Relaxed structures: Fm-3m CaTe(100) on F-43m ScPtSb(100)

2 cells of CaTe(100) on 2 of ScPtSb(100), with [010] along [001]; the film is strained by −0.3% and −0.3% in the plane and +0.4% along its normal. The learned potential PET-MAD placed the film on the substrate, for up to three pairs of terminations. DFT then relaxed up to 6 Å on each side of the interface, with the rest of the substrate held and the rest of the film rigid, and the same atoms of each slab alone.

The interface (12 Ca, 14 Pt, 14 Sb, 14 Sc and 12 Te atoms), relaxed in r2SCAN+rVV10:
66
Lattice="4.482 4.482 0 -4.482 4.482 0 0 0 53.76" pbc="T T F"
Pt -2.237 4.48 7.273
Sb 2.245 2.415 8.266
Sb 2.243 6.547 8.27
Sc 0.034 4.483 8.453
Sc 4.453 4.484 8.452
Pt 0.003 2.242 9.972
Pt 0.002 6.724 9.973
Sc -2.237 2.239 11.532
Sc 2.244 2.247 11.532
Sb -4.476 4.483 11.554
Sb -0.001 4.483 11.554
Pt -2.241 4.482 13.119
Pt 2.241 4.482 13.119
Sc 0 0 14.704
Sb -2.241 2.241 14.704
Sb 2.241 2.241 14.704
Sc 0 4.482 14.704
Pt 0 2.241 16.288
Pt 0 6.723 16.288
Sb 0 0 17.873
Sc -2.241 2.241 17.873
Sc 2.241 2.241 17.873
Sb 0 4.482 17.873
Pt -2.241 4.482 19.458
Pt 2.241 4.482 19.458
Sc 0 0 21.042
Sb -2.241 2.241 21.042
Sb 2.241 2.241 21.042
Sc 0 4.482 21.042
Pt 0 2.241 22.627
Pt 0 6.723 22.627
Sc -2.236 2.241 24.203
Sc 2.235 2.241 24.204
Sb -0.001 4.482 24.204
Sb 4.481 4.481 24.204
Pt -2.243 4.481 25.766
Pt 2.24 4.481 25.765
Sb -2.155 6.722 27.35
Sb 2.152 6.723 27.35
Sc -0.001 4.563 27.388
Sc -0.001 8.881 27.388
Pt -0.001 2.241 28.66
Te -0.002 0.021 30.514
Te -0.002 4.459 30.515
Ca -2.16 6.722 30.569
Ca 2.156 6.721 30.569
Ca -0.002 0.016 33.706
Ca -0.002 4.46 33.706
Te -2.229 6.72 33.724
Te 2.224 6.72 33.725
Te -0.003 4.477 36.889
Ca -2.244 6.718 36.889
Ca 2.238 6.718 36.889
Te -0.003 8.959 36.889
Ca -0.003 4.477 40.08
Te -2.244 6.718 40.08
Te 2.238 6.718 40.08
Ca -0.003 8.959 40.08
Te 0 4.479 43.236
Te 0 8.961 43.236
Ca -2.238 2.239 43.289
Ca -2.237 6.721 43.289
Ca 0.002 4.477 46.331
Ca 0.002 8.959 46.331
Te -2.24 6.718 46.497
Te 2.241 6.718 46.497

The strained slab of Fm-3m CaTe(100) alone (12 Ca and 12 Te atoms), relaxed in r2SCAN+rVV10:
24
Lattice="4.482 4.482 0 -4.482 4.482 0 0 0 30.24" pbc="T T F"
Te -0.006 4.472 7.108
Te -0.006 8.953 7.108
Ca -2.246 6.712 7.276
Ca 2.237 6.713 7.276
Ca -0.004 4.473 10.311
Ca -0.004 8.955 10.312
Te -2.246 6.714 10.368
Te 2.236 6.714 10.368
Te -0.006 4.473 13.524
Ca -2.247 6.715 13.524
Ca 2.235 6.715 13.524
Te -0.006 8.955 13.524
Ca -0.006 4.473 16.715
Te -2.247 6.715 16.715
Te 2.235 6.715 16.715
Ca -0.006 8.955 16.715
Te -0.003 4.475 19.871
Ca -2.24 6.717 19.924
Ca 2.241 6.717 19.924
Te -0.003 8.957 19.871
Ca -0.001 4.473 22.966
Ca -0.001 8.955 22.966
Te -2.243 6.714 23.132
Te 2.239 6.714 23.132
